Relaxed point defects in Ga10Sn2O19 (Cmc21)

Each is one defect in a periodic cell, named by the atoms that it adds and removes. Nearby atoms may have rearranged, and its site needn't be the most stable one. Unless it was free, the lattice is the bulk crystal's, which may come from another functional.

Ga in place of one O atom (Ga41O75Sn8, charge +5), loosely relaxed in r2SCAN:
124
Lattice="6.1717 0 8.0951 -6.1717 0 8.0951 3.0859 -15.9711 0" pbc="T T T"
O 0.061 -0.973 0.889
O 3.176 -13.739 1.165
Ga 1.3 -10.161 1.547
O 3.014 -11.035 1.798
Ga 1.559 -4.518 1.96
O 0.106 -3.391 2.292
Ga 3.089 -13.181 2.953
O 1.507 -8.77 2.954
Sn 2.916 -7.366 3.1
O 1.643 -0.913 3.192
O -1.349 -1.384 3.309
O 1.722 -5.236 3.735
O 1.522 -12.981 3.799
O 4.658 -12.962 3.8
O -1.705 -5.08 3.801
Ga 0.046 -8.963 4.11
Ga 3.058 -3.873 4.097
Sn -0.854 -3.331 4.142
Ga 3.212 -0.747 4.155
Ga 0.165 -0.629 4.204
Ga -2.986 -0.968 4.266
O 3.106 -14.895 4.626
O 6.218 -15.088 4.846
O 0.089 -15.243 4.857
O 3.048 -7.146 5.023
O -0.002 -7.259 5.098
O -2.644 -2.591 5.238
O 3.181 -2.355 5.171
Ga -1.58 -6.07 5.449
O 0.179 -2.108 5.389
Ga 1.533 -14.046 5.495
Ga 4.693 -13.994 5.502
Ga 4.542 -5.999 5.595
Ga 1.482 -5.929 5.564
O 0.085 -9.789 5.801
O 5.897 -9.795 5.75
O -0.11 -4.68 5.849
O 3.021 -4.79 6.049
O -0.008 -13.021 6.12
O 6.212 -12.976 6.145
O 3.093 -12.968 6.209
O -3.142 -5.109 6.484
Ga -0.029 -11.402 6.846
Ga 6.088 -11.361 6.838
Ga -3.019 -3.269 6.922
Ga 3.131 -3.098 6.89
Ga 0.06 -3.108 7.005
O 1.602 -15.124 7.147
O 4.691 -15.117 7.121
Sn 6.053 -8.259 7.061
Sn 0.001 -8.223 7.088
O -1.46 -15.183 7.201
O 7.756 -15.159 7.175
O -1.572 -7.037 7.199
O 1.503 -6.914 7.264
O 4.559 -6.942 7.299
O 7.612 -10.895 7.828
Ga -3.155 -6.443 7.833
O 4.702 -2.968 7.807
O 1.434 -11.058 7.941
O 4.627 -11.053 7.942
O -1.534 -10.97 7.865
O -1.509 -3.109 7.945
O 1.63 -3.026 7.891
Sn 3.028 -12.243 8.022
Sn -3.162 -12.143 7.998
O -4.572 -3.235 8.013
Ga -3.036 -15.298 8.11
Ga 3.156 -15.34 8.083
Ga 0.089 -15.112 8.229
Ga 6.211 -15.076 8.204
Ga 3.019 -7.256 8.228
O -0.025 -8.991 8.88
O 6.072 -8.978 8.883
O 0.095 -0.999 8.869
O -2.963 -0.93 8.914
O 3.134 -0.826 8.98
O 6.37 -13.591 9.224
O 3.015 -8.871 9.187
O 3.19 -13.83 9.255
O 0.149 -13.658 9.297
Ga 4.612 -1.897 9.435
Ga -1.425 -1.952 9.526
Ga -1.45 -10.151 9.631
O -3.613 -6.147 9.576
Ga 1.641 -1.945 9.572
Ga -4.496 -1.745 9.606
Ga 1.418 -10.131 9.661
Ga 4.626 -10.133 9.653
O 3.008 -6.368 9.866
O 3.031 -11.294 10.04
O 3.208 -3.111 10.148
O 0.079 -3.13 10.198
O -3.282 -3.215 10.382
O -0.078 -10.97 10.59
O 6.107 -11.006 10.567
Ga 3.002 -4.771 10.768
Ga 0.032 -12.871 10.905
Ga 6.169 -12.894 10.863
Ga 3.102 -13.003 10.976
O -1.717 -8.67 10.952
Sn 3.015 -7.943 11.153
O 1.379 -9 11.293
O 4.634 -9.03 11.298
O -1.44 -1.16 11.295
O 1.662 -1.163 11.353
O 4.659 -13.162 11.87
O 1.568 -13.044 11.912
O 1.569 -5.092 11.91
O -1.617 -4.993 11.965
Sn 0.038 -3.861 11.998
Ga -0.249 -8.939 12.145
Ga 0.108 -0.763 12.232
O 3.122 -15.114 12.949
O 3.06 -7.117 12.93
O -0.146 -7.284 13.16
O 0.19 -2.35 13.356
Ga 1.493 -6.134 13.531
Ga 1.574 -14.066 13.609
Ga 4.684 -14.145 13.597
O 0.013 -4.869 14.062
O 3.115 -13.017 14.349
Ga 0.09 -3.234 15.022
O 1.524 -7.181 15.182

Ga in place of one O atom (Ga41O75Sn8, charge -1), relaxed in r2SCAN:
124
Lattice="6.1717 0 8.0951 -6.1717 0 8.0951 3.0859 -15.9711 0" pbc="T T T"
O 0.013 -0.935 0.789
O 3.083 -13.755 1.138
Ga 1.492 -10.072 1.627
O 3.081 -11.229 1.917
Ga 0.748 -6.261 2.147
O 0.038 -3.1 2.12
Ga 3.069 -12.912 2.851
O 1.535 -0.982 3.112
O -1.555 -0.931 3.095
Sn 2.907 -7.813 3.288
O 1.584 -9.375 3.476
O 1.516 -13.039 3.746
O 1.657 -5.055 3.742
O 4.622 -13.029 3.753
O -1.451 -4.948 3.886
Sn 0.16 -3.71 3.98
Ga -0.01 -0.629 4.014
Ga 3.071 -0.857 4.158
Ga 0.04 -8.936 4.325
O -0.006 -15.097 4.823
O 6.165 -15.111 4.811
O 3.077 -15.004 4.812
O 0.059 -7.209 5.22
O 3.106 -7.194 5.234
O -3.199 -2.297 5.159
O 2.864 -2.294 5.225
O -0.081 -2.149 5.22
Ga 1.502 -14.029 5.46
Ga 4.656 -14.043 5.454
Ga 4.559 -5.969 5.614
Ga -1.562 -5.862 5.634
Ga 1.701 -5.915 5.676
O 6.194 -9.724 5.945
O 0.125 -4.694 5.945
O -0.067 -9.692 6.022
O -0.012 -12.883 6.063
O 6.168 -12.911 6.067
O 3.074 -12.885 6.164
O -3.049 -4.883 6.313
O 3.156 -4.894 6.35
Ga -3.078 -3.063 6.76
Ga 3.104 -3.076 6.806
Ga 6.171 -11.36 6.926
Ga 0.033 -2.982 6.927
Ga -0.023 -11.35 6.955
O 4.628 -15.033 7.141
O 7.707 -15.046 7.148
O -1.532 -15.011 7.171
O 1.524 -15.012 7.158
Sn -0.013 -8.061 7.238
Sn 6.269 -8.117 7.194
O 1.556 -6.856 7.45
O 4.706 -6.903 7.41
O -1.552 -6.837 7.361
O -1.55 -2.958 7.788
O 1.574 -2.986 7.846
O -4.625 -2.947 7.773
O 4.658 -2.919 7.78
O 1.495 -10.952 7.947
O 4.643 -10.952 7.909
O 7.673 -10.97 7.93
Sn -3.087 -12.171 7.984
Sn 3.068 -12.17 7.978
O -1.511 -10.967 7.969
Ga -3.088 -15.3 8.079
Ga 3.08 -15.305 8.064
Ga -0.001 -15.108 8.224
Ga 6.165 -15.142 8.185
Ga 3.144 -7.097 8.326
Ga -3.047 -6.806 8.531
O -0.007 -0.972 8.811
O 3.089 -0.884 8.844
O -3.091 -0.864 8.865
O 0.002 -8.879 9.018
O 6.201 -8.922 8.998
O 3.092 -13.758 9.22
O 6.167 -13.667 9.215
O 0.031 -13.603 9.226
O -3.088 -8.709 9.188
O 3.105 -8.762 9.271
Ga -4.589 -1.949 9.498
Ga -1.584 -1.937 9.506
Ga 1.579 -1.931 9.508
Ga 4.617 -1.919 9.499
Ga 1.436 -10.066 9.707
Ga 4.716 -10.085 9.674
Ga -1.536 -9.964 9.702
O 3.069 -11.227 10.029
O 3.193 -6.241 10.005
O -3.058 -3.101 10.134
O 3.12 -3.061 10.127
O -0.003 -3.074 10.2
O 6.146 -11.088 10.376
O -0.046 -10.985 10.477
Ga -2.967 -4.881 10.495
Ga 6.151 -12.903 10.824
Ga -0.019 -12.832 10.84
Ga 3.069 -12.937 10.935
Ga 3.172 -4.603 11.001
Sn 3.115 -7.855 11.231
O -1.571 -0.947 11.197
O 1.539 -0.906 11.166
O -1.595 -8.997 11.417
O 1.511 -9.006 11.39
O 4.7 -9.034 11.384
O 4.616 -13.057 11.842
O 1.523 -13.037 11.847
O -1.591 -5.161 11.824
O 1.614 -5.026 11.941
Sn -0.041 -3.895 11.97
Ga -0.01 -0.701 12.114
Ga 3.073 -0.823 12.226
Ga -0.051 -8.883 12.356
O 3.081 -15.067 12.929
O 3.162 -7.035 13.007
O -0.085 -2.282 13.206
O 0.03 -7.226 13.31
Ga 1.513 -14.064 13.549
Ga 4.645 -14.051 13.559
Ga 1.674 -5.913 13.714
O -0.004 -4.769 14.003
O 3.082 -12.906 14.263
Ga 0.013 -3.071 14.931
O 1.674 -6.937 15.391

Ga in place of one O atom (Ga41O75Sn8, charge +2, atomic moments summing to 0.8 μB), loosely relaxed in r2SCAN:
124
Lattice="6.1717 0 8.0951 -6.1717 0 8.0951 3.0859 -15.9711 0" pbc="T T T"
O 0.029 -0.977 0.693
O 3.102 -13.74 1.134
Ga 1.46 -10.056 1.62
O 3.085 -11.196 1.93
O 0.011 -3.079 2.106
Ga 3.085 -12.914 2.854
Sn 3.084 -7.724 3.115
O -1.515 -0.918 3.051
O 1.535 -1.053 3.2
O 1.563 -9.027 3.291
O 1.548 -13.051 3.775
O 4.625 -13.082 3.77
O -1.593 -5.079 3.825
O 1.573 -4.939 3.903
Ga 3.09 -3.876 3.904
Sn -0.091 -3.818 3.926
Ga -0.036 -0.693 4.103
Ga 3.084 -0.767 4.158
Ga 0.037 -8.915 4.265
O 0.001 -15.101 4.81
O 3.087 -15.066 4.872
O 6.168 -15.12 4.89
O 3.082 -7.108 5.023
O -3.087 -2.307 4.978
O 3.096 -2.432 5.092
O 0.017 -7.226 5.189
O -0.086 -2.263 5.236
Ga 1.517 -14.054 5.48
Ga 4.639 -14.036 5.501
Ga -1.621 -5.981 5.593
Ga 1.584 -5.979 5.622
Ga 4.582 -5.985 5.623
O 0.02 -9.74 5.943
O 6.145 -9.742 5.948
O -0.055 -4.778 5.98
O 0.001 -12.935 6.108
O 6.172 -12.919 6.091
O 3.078 -12.932 6.205
O 3.088 -4.87 6.191
O -3.091 -4.908 6.282
Ga -3.088 -3.044 6.544
Ga 3.091 -3.128 6.85
Ga 0.002 -11.369 6.935
Ga 6.167 -11.367 6.943
Ga -0.068 -3.133 6.945
O -1.512 -15.096 7.16
O 1.512 -15.1 7.154
O 4.645 -15.058 7.174
O 7.7 -15.056 7.177
Sn -0.014 -8.16 7.204
Sn 6.181 -8.16 7.205
O -1.587 -6.979 7.277
O 1.557 -6.936 7.346
O 4.61 -6.936 7.347
O 1.527 -2.97 7.777
O 4.656 -2.95 7.771
O -1.498 -10.942 7.947
O 7.673 -10.934 7.944
O -4.473 -3.154 7.874
O -1.706 -3.161 7.874
Sn 3.084 -12.195 8.016
Sn -3.087 -12.139 7.996
O 1.503 -10.986 7.956
O 4.663 -10.984 7.959
Ga -3.078 -15.276 8.071
Ga 3.079 -15.308 8.058
Ga 0.002 -15.128 8.225
Ga 6.172 -15.103 8.233
Ga 3.082 -7.209 8.308
Ga -3.088 -6.949 8.365
O -0.036 -1.026 8.738
Ga -3.073 -4.511 8.849
O 3.086 -0.885 8.842
O -3.088 -0.909 8.944
O 0.014 -8.912 9.01
O 6.153 -8.91 9.012
O 3.074 -13.803 9.243
O 6.171 -13.613 9.241
O -3.088 -8.651 9.209
O 0.011 -13.662 9.259
O 3.082 -8.827 9.264
Ga 1.571 -1.928 9.479
Ga 4.606 -1.919 9.482
Ga -4.651 -1.859 9.555
Ga -1.531 -1.864 9.557
Ga -1.466 -10.057 9.716
Ga 1.454 -10.121 9.711
Ga 4.713 -10.121 9.715
O 3.091 -6.311 9.949
O 3.081 -11.272 10.05
O 3.088 -3.093 10.069
O -3.078 -3.213 10.224
O -0.007 -3.079 10.199
O -0.018 -11.047 10.487
O 6.186 -11.04 10.49
Ga -0.006 -12.89 10.871
Ga 6.174 -12.888 10.875
Ga 3.09 -4.676 10.874
Ga 3.081 -12.974 10.962
O 1.51 -0.915 11.138
Sn 3.082 -7.9 11.221
O -1.534 -1.036 11.288
O 1.499 -9.056 11.391
O 4.667 -9.054 11.391
O -1.565 -9.027 11.384
O 1.532 -13.096 11.869
O 4.63 -13.069 11.872
O 1.597 -5.085 11.914
O -1.573 -4.949 11.992
Sn 0.093 -3.829 12.011
Ga 3.084 -0.753 12.115
Ga 0.036 -0.697 12.202
Ga -0.042 -8.919 12.363
O 3.085 -15.068 12.972
O 3.085 -7.104 13.012
O -0.025 -7.229 13.283
O 0.088 -2.277 13.322
Ga 4.66 -14.054 13.584
Ga 1.528 -14.038 13.6
Ga 1.618 -5.986 13.685
O 0.052 -4.79 14.071
O 3.093 -12.925 14.3
Ga 0.069 -3.154 15.03
O 1.583 -6.98 15.371

Ga in place of one O atom (Ga41O75Sn8, charge +4, atomic moments summing to 0.7 μB), loosely relaxed in r2SCAN:
124
Lattice="6.1717 0 8.0951 -6.1717 0 8.0951 3.0859 -15.9711 0" pbc="T T T"
O 0.072 -0.948 0.884
O 3.199 -13.743 1.121
O 2.258 -6.039 1.51
Ga 1.312 -10.238 1.616
O 3.057 -11.163 1.864
Ga 1.451 -4.427 1.917
O -0.078 -3.391 2.115
Ga 3.125 -12.973 2.854
Sn 3.04 -7.633 2.933
O 1.522 -8.965 3.075
O 1.636 -0.942 3.195
O -1.322 -1.442 3.316
O 1.566 -13.042 3.748
O 4.686 -13.014 3.747
O -1.71 -5.094 3.851
O 1.334 -4.69 3.896
Ga 2.977 -3.748 4.072
Sn -0.595 -3.488 4.117
Ga 0.033 -8.905 4.184
Ga 0.145 -0.665 4.207
Ga 3.203 -0.733 4.159
Ga -2.947 -1.029 4.266
O 3.153 -14.966 4.731
O 0.13 -15.274 4.838
O 6.241 -15.073 4.839
O 2.904 -6.98 4.787
O -0.075 -7.223 5.135
O -2.653 -2.612 5.232
O 3.194 -2.308 5.208
O 0.212 -2.163 5.397
Ga 1.582 -14.069 5.453
Ga 4.715 -14.003 5.481
Ga -1.669 -6.046 5.542
Ga 4.45 -5.99 5.518
Ga 1.419 -5.897 5.531
O 6.046 -9.774 5.847
O 0.013 -9.754 5.865
O -0.2 -4.733 6.003
O 0.034 -13.016 6.085
O 6.245 -12.939 6.09
O 2.97 -4.805 6.086
O 3.135 -12.935 6.165
O -3.194 -5.095 6.528
Ga -0.005 -11.409 6.852
Ga 6.146 -11.371 6.885
Ga -3.032 -3.228 6.898
Ga 3.108 -3.105 6.9
Ga 0.022 -3.123 7.039
O 1.645 -15.109 7.122
O 4.735 -15.111 7.114
O 7.786 -15.136 7.149
Sn 6.023 -8.234 7.139
O -1.441 -15.177 7.168
Sn -0.077 -8.199 7.169
O 4.463 -6.994 7.216
O 1.476 -6.944 7.242
O -1.677 -7.044 7.286
O 4.691 -2.954 7.78
O -1.5 -10.994 7.909
O 1.483 -11.009 7.9
O 4.651 -11.004 7.921
O 7.664 -10.92 7.901
Ga -3.259 -6.383 7.934
O 1.603 -2.997 7.888
Sn -3.118 -12.175 7.95
Sn 3.065 -12.212 7.975
O -4.589 -3.118 7.955
O -1.543 -3.049 7.964
Ga -3.014 -15.303 8.089
Ga 3.195 -15.318 8.061
Ga 0.121 -15.093 8.169
Ga 6.252 -15.127 8.194
Ga 2.97 -7.235 8.246
O -2.921 -0.861 8.914
O 0.127 -0.938 8.917
O -0.032 -8.982 8.96
O 6.103 -8.972 8.95
O 3.188 -0.843 8.998
O 3.207 -13.798 9.208
O 0.157 -13.645 9.223
O 6.365 -13.606 9.163
O 3.031 -8.854 9.206
Ga 4.658 -1.973 9.471
Ga -1.401 -1.899 9.522
Ga -4.462 -1.672 9.543
Ga 1.667 -1.94 9.575
Ga -1.363 -10.264 9.713
Ga 1.473 -10.141 9.661
Ga 4.655 -10.144 9.675
O 3.019 -6.351 9.888
O 3.073 -11.295 10.023
O 3.166 -3.136 10.101
O 0.064 -3.109 10.189
O -3.353 -3.159 10.338
O 0.064 -11.105 10.514
O 6.081 -11.105 10.524
Ga 6.2 -12.975 10.824
Ga 3.007 -4.747 10.827
Ga 0.079 -12.964 10.873
Ga 3.146 -13.009 10.934
O -1.654 -9.056 11.206
Sn 3.045 -7.93 11.171
O 1.443 -9.049 11.331
O 4.649 -9.047 11.329
O 1.685 -1.154 11.348
O -1.448 -1.146 11.3
O 4.692 -13.224 11.833
O 1.617 -13.124 11.864
O 1.531 -5.092 11.907
O -1.713 -4.879 11.959
Sn -0.004 -3.854 11.983
Ga 0.122 -0.767 12.214
Ga -0.132 -8.952 12.252
O 3.015 -7.104 12.949
O 3.151 -15.135 12.962
O -0.195 -7.256 13.137
O 0.174 -2.34 13.324
Ga 1.438 -6.116 13.544
Ga 4.734 -14.178 13.557
Ga 1.607 -14.064 13.587
O -0.039 -4.856 14.041
O 3.152 -12.984 14.28
Ga 0.069 -3.205 14.987
O 1.486 -7.167 15.179

Ga in place of one Sn atom (Ga41O76Sn7, charge -1), loosely relaxed in r2SCAN:
124
Lattice="6.1717 0 8.0951 -6.1717 0 8.0951 3.0859 -15.9711 0" pbc="T T T"
O 0.007 -0.92 0.803
O 3.091 -13.76 1.126
Ga 1.504 -10.021 1.615
O 3.084 -11.253 1.942
O -0.005 -3.084 2.1
Ga 3.086 -12.941 2.84
O 1.557 -0.985 3.126
O -1.549 -0.946 3.112
Ga 3.082 -7.852 3.206
O 1.576 -8.941 3.254
O 1.536 -13.081 3.742
O 4.636 -13.083 3.742
O -1.573 -5.013 3.883
O 1.58 -4.989 3.886
Sn 0.007 -3.795 3.921
Ga 0.002 -0.679 4.028
Ga 0.065 -8.846 4.244
Ga 3.086 -0.879 4.184
O -0.001 -15.131 4.844
O 6.177 -15.134 4.837
O 3.09 -15.06 4.854
O 3.086 -7.056 4.88
O -3.077 -2.377 5.139
O -0.011 -7.207 5.216
O 3.096 -2.367 5.194
O -0.005 -2.227 5.179
Ga 1.516 -14.063 5.46
Ga 4.664 -14.063 5.46
Ga 1.648 -5.938 5.6
Ga 4.522 -5.933 5.602
Ga -1.623 -5.89 5.66
O 0.008 -9.727 5.917
O 6.155 -9.729 5.918
O 0.007 -12.9 6.049
O 0.005 -4.761 5.986
O 6.172 -12.902 6.052
O 3.088 -12.889 6.15
O 3.083 -4.967 6.435
O -3.088 -4.919 6.388
Ga -3.084 -3.082 6.779
Ga 3.088 -3.126 6.805
Ga -0.001 -11.355 6.917
Ga 6.174 -11.357 6.921
Ga 0.007 -3.062 6.888
O -1.525 -15.018 7.166
O 1.536 -15.011 7.17
O 4.642 -15.007 7.171
O 7.707 -15.014 7.164
Sn -0.019 -8.129 7.175
Sn 6.188 -8.129 7.174
O -1.596 -6.952 7.349
O 1.572 -6.971 7.321
O 4.599 -6.967 7.321
O -4.622 -2.905 7.782
O -1.546 -2.903 7.782
O 1.549 -2.91 7.8
O 4.626 -2.914 7.803
O -1.497 -10.97 7.943
O 1.509 -10.961 7.937
O 4.663 -10.964 7.938
O 7.671 -10.963 7.942
Sn -3.088 -12.167 7.984
Sn 3.084 -12.177 7.969
Ga -3.081 -15.302 8.072
Ga 3.089 -15.298 8.078
Ga 0.004 -15.11 8.227
Ga 6.177 -15.094 8.224
Ga 3.086 -7.1 8.321
Ga -3.09 -7.182 8.404
O -3.085 -0.851 8.894
O -0.005 -0.916 8.902
O 3.087 -0.832 8.89
O 0.001 -8.911 8.971
O 6.167 -8.91 8.971
O 3.091 -13.743 9.229
O 0.019 -13.593 9.209
O 6.172 -13.572 9.199
O -3.088 -8.855 9.197
O 3.085 -8.755 9.273
Ga -4.597 -1.934 9.51
Ga -1.575 -1.932 9.51
Ga 1.57 -1.908 9.506
Ga 4.603 -1.909 9.507
Ga 1.447 -10.066 9.696
Ga 4.719 -10.066 9.697
Ga -1.508 -10.026 9.71
O 3.084 -11.209 10.041
O 3.084 -6.236 9.986
O -3.089 -6.372 10.07
O -3.084 -3.117 10.088
O 3.086 -3.061 10.106
O 0.007 -3.084 10.194
O -0.026 -11.006 10.474
O 6.195 -11 10.476
Ga -0.004 -12.855 10.836
Ga 6.178 -12.85 10.835
Ga 3.086 -12.92 10.942
Ga -3.088 -4.702 10.918
Ga 3.085 -4.602 10.982
Sn 3.08 -7.84 11.239
O -1.555 -0.985 11.222
O 1.55 -0.948 11.209
O -1.583 -8.943 11.347
O 1.484 -8.997 11.381
O 4.678 -8.997 11.381
O 1.534 -13.053 11.841
O 4.64 -13.058 11.837
O -1.581 -4.988 11.978
O 1.571 -5.011 11.979
Sn -0.008 -3.791 12.016
Ga -0.002 -0.674 12.124
Ga -0.075 -8.845 12.34
Ga 3.087 -0.86 12.256
O 3.088 -15.047 12.935
O 3.084 -7.052 13.035
O 0.004 -7.207 13.311
O 0.015 -2.223 13.276
Ga 1.517 -14.056 13.555
Ga 4.661 -14.053 13.559
Ga 1.619 -5.891 13.751
O -0.007 -4.758 14.08
O 3.088 -12.89 14.258
Ga -0.004 -3.06 14.984
O 1.593 -6.954 15.441

Sn in place of one O atom (Ga40O75Sn9, charge +2), loosely relaxed in r2SCAN:
124
Lattice="6.1717 0 8.0951 -6.1717 0 8.0951 3.0859 -15.9711 0" pbc="T T T"
O 0.056 -0.993 0.864
O 3.175 -13.812 1.175
Ga 1.507 -10.047 1.56
O 3.082 -11.296 1.939
Sn 0.19 -5.272 2.134
O -0.141 -3.234 2.35
Ga 3.123 -12.959 2.893
Sn 3.094 -7.483 2.917
O 1.56 -8.832 3.126
O 1.626 -0.92 3.113
O -1.398 -1.218 3.298
O -1.592 -5.064 3.686
Ga 2.941 -3.826 3.716
O 4.695 -13.055 3.777
O 1.558 -13.043 3.786
O 1.48 -4.983 3.788
Ga 3.183 -0.769 4.097
Ga 0.17 -0.559 4.119
Ga 0.086 -8.897 4.184
Ga -3.021 -0.835 4.19
Sn -0.965 -3.198 4.268
O 3.137 -14.921 4.789
O 0.065 -15.161 4.881
O 6.227 -15.151 4.904
O 3.021 -7.075 4.876
O 3.143 -2.454 5.024
O -0.048 -7.16 5.149
O -2.697 -2.473 5.182
O 0.159 -1.97 5.405
Ga 1.563 -14.002 5.498
Ga 4.711 -14.007 5.507
Ga 1.516 -5.919 5.503
Ga -1.645 -5.958 5.604
Ga 4.483 -5.988 5.561
O 6.082 -9.768 5.88
O 0.034 -9.719 5.875
O -0.23 -4.545 5.875
O 6.224 -12.952 6.112
O 0.028 -12.941 6.091
O 3.131 -12.896 6.215
O 3.007 -4.893 6.183
O -3.138 -4.967 6.27
Ga 3.118 -3.149 6.771
Ga 0.012 -11.364 6.904
Ga 6.162 -11.379 6.924
Ga -3.043 -3.24 6.879
Ga 0.052 -2.934 7.034
O 1.609 -15.047 7.15
Sn 6.124 -8.171 7.129
Sn -0.04 -8.147 7.148
O -1.471 -15.101 7.185
O 4.708 -15.079 7.165
O 7.769 -15.129 7.183
O -1.624 -6.963 7.304
O 4.54 -6.961 7.28
O 1.506 -6.902 7.261
O 1.661 -2.982 7.846
O -4.599 -2.937 7.812
O 4.66 -2.941 7.756
O -1.476 -11.034 7.929
O 1.512 -10.979 7.927
O 7.656 -11.016 7.928
O -1.545 -3.015 7.889
Sn -3.09 -12.2 8.029
Sn 3.075 -12.211 8.042
O 4.67 -11.019 7.963
Ga -3.022 -15.326 8.118
Ga 3.152 -15.333 8.075
Ga 0.083 -15.053 8.211
Ga 6.234 -15.086 8.231
Ga 3.012 -7.244 8.236
Ga -3.119 -7.288 8.337
O 0.07 -1.046 8.762
O -0.003 -8.926 8.935
O 6.132 -8.93 8.926
O -2.972 -0.81 8.885
O -3.098 -9.017 8.966
O 3.16 -0.825 8.997
O 0.165 -13.566 9.222
O 6.299 -13.588 9.231
O 3.041 -8.838 9.231
O 3.178 -13.825 9.262
Ga -1.519 -1.955 9.524
Ga 1.634 -1.932 9.542
Ga 4.634 -1.934 9.461
Ga -4.457 -1.805 9.487
Ga -1.525 -10.058 9.656
Ga 1.422 -10.108 9.671
Ga 4.736 -10.116 9.682
O 3.049 -6.349 9.887
O 3.079 -11.277 10.048
O 0.067 -3.087 10.202
O 3.152 -3.095 10.172
O -3.125 -3.042 10.176
O -0.054 -10.986 10.504
O 6.222 -10.979 10.522
Ga 2.962 -4.753 10.797
Ga 0.039 -12.836 10.856
Ga 6.215 -12.838 10.855
Ga 3.117 -12.983 10.975
O -1.613 -8.886 11.243
Sn 3.051 -7.931 11.198
O -1.445 -0.994 11.218
O 4.686 -9.008 11.333
O 1.637 -1.03 11.272
O 1.456 -9.048 11.362
O 1.564 -13.081 11.878
O 4.684 -13.097 11.86
O 1.534 -5.1 11.904
O -1.698 -4.932 11.956
Sn -0.015 -3.873 11.982
Ga 0.083 -0.696 12.176
Ga -0.128 -8.934 12.286
O 3.14 -15.069 12.948
O 3.074 -7.084 12.969
O -0.056 -7.24 13.256
O 0.116 -2.284 13.253
Ga 1.575 -14.064 13.604
Ga 4.692 -14.061 13.595
Ga 1.58 -5.999 13.679
O -0.015 -4.792 14.033
O 3.12 -12.964 14.318
Ga 0.048 -3.108 14.94
O 1.552 -6.99 15.393

Sn in place of one O atom (Ga40O75Sn9, charge +4), loosely relaxed in r2SCAN:
124
Lattice="6.1717 0 8.0951 -6.1717 0 8.0951 3.0859 -15.9711 0" pbc="T T T"
O 0.073 -1.081 0.648
O 3.316 -13.99 1.381
Ga 1.258 -10.072 1.56
O 2.867 -11.077 1.661
O 0.017 -3.032 2.178
O 1.479 -8.784 2.995
Sn 3.017 -7.521 3.117
O -1.476 -0.894 3.09
O 1.619 -0.836 3.076
Ga 3.19 -13.731 3.201
Ga 3.06 -3.879 3.668
O 4.77 -13.127 3.843
O 1.625 -13.045 3.821
O -1.639 -5.083 3.848
O 1.579 -4.968 3.929
Sn -0.1 -3.854 3.946
Ga 0.069 -0.778 4.037
Ga 0.009 -8.836 4.144
Ga 3.157 -0.795 4.105
Ga -2.989 -0.933 4.179
O 3.181 -15.017 4.684
O 0.136 -15.206 4.911
O 3.054 -7.058 4.991
O 3.128 -2.482 5.009
O 6.295 -15.22 5.074
O -0.009 -7.216 5.147
O -2.895 -2.484 5.132
O 0.11 -2.26 5.186
Ga -1.342 -14.174 5.489
Ga 1.571 -14.039 5.548
Ga 4.779 -14.059 5.59
Ga -1.622 -6.004 5.557
Ga 1.556 -5.91 5.671
Ga 4.53 -5.857 5.68
O 0.027 -9.743 5.798
O 5.889 -9.683 5.801
O -0.078 -4.765 5.985
O 0.032 -12.907 6.055
O 3.148 -12.954 6.209
O 6.224 -12.913 6.183
O 3.027 -4.905 6.378
O -3.098 -5.019 6.559
Ga 5.898 -11.272 6.782
Ga -3.029 -3.068 6.815
Ga 3.092 -3.097 6.793
Ga -0.052 -11.336 6.88
Ga 0.014 -3.069 6.919
Sn -0.055 -8.191 7.135
Sn 6.075 -8.111 7.111
O 1.678 -15.009 7.201
O -1.658 -7.06 7.214
O 4.749 -14.993 7.271
O -1.381 -14.909 7.26
O 1.491 -6.964 7.321
O 7.89 -14.705 7.425
O 4.541 -6.903 7.352
O 7.531 -10.896 7.726
O -1.661 -10.818 7.695
O -4.547 -3.009 7.834
O 4.615 -2.896 7.769
O 1.583 -2.813 7.765
O 1.428 -10.984 7.93
O -1.517 -2.959 7.851
Sn 2.944 -12.257 8.036
O 4.534 -11.04 7.983
Ga -3.127 -6.263 8.023
Ga -2.867 -15.403 8.136
Ga 3.191 -15.304 8.178
Ga 0.163 -15.094 8.292
Ga 6.263 -15.077 8.314
Ga 3.006 -7.121 8.311
Sn 8.369 -12.7 8.389
O -0.105 -8.996 8.921
O 6.048 -8.969 8.88
O -3.022 -0.852 8.864
O 0.049 -0.937 8.927
O 3.157 -0.792 8.942
O 2.98 -8.785 9.248
O 3.381 -13.764 9.305
O 0.495 -13.617 9.302
O 6.619 -13.431 9.279
Ga -4.517 -1.959 9.517
Ga -1.511 -1.921 9.545
Ga 4.643 -1.937 9.521
Ga -1.543 -10.275 9.574
Ga 1.608 -1.89 9.555
Ga 1.366 -10.065 9.674
Ga 4.553 -10.056 9.668
O -3.118 -6.237 9.794
O 2.966 -6.251 9.958
O 2.973 -11.239 10.076
O 3.111 -3.033 10.129
O -3.031 -2.997 10.209
O 0.06 -3.044 10.255
O -0.105 -11.063 10.453
O 6.062 -10.966 10.553
Ga 0.065 -12.882 10.88
Ga 3.045 -4.623 10.914
Ga 3.116 -12.938 10.973
Ga 6.244 -12.767 11.008
O -1.723 -8.914 11.075
Sn 2.964 -7.843 11.21
O -1.456 -0.862 11.24
O 1.355 -8.996 11.345
O 4.592 -8.966 11.326
O 1.622 -0.898 11.269
O 4.674 -13.106 11.901
O 1.602 -13.009 11.958
O 1.591 -4.981 12.01
O -1.615 -4.938 12.04
Sn 0.03 -3.774 12.062
Ga -0.251 -8.811 12.211
Ga 0.081 -0.634 12.202
O 3.005 -7.057 12.998
O 3.166 -15.034 13.141
O -0.127 -7.193 13.233
O 0.053 -2.195 13.326
Ga 1.582 -14.029 13.606
Ga 1.532 -5.945 13.678
O 0.009 -4.736 14.109
Sn 3.034 -10.644 14.241
O 2.932 -12.691 14.549
Ga 0.049 -3.019 15.048
O 1.529 -7.017 15.332
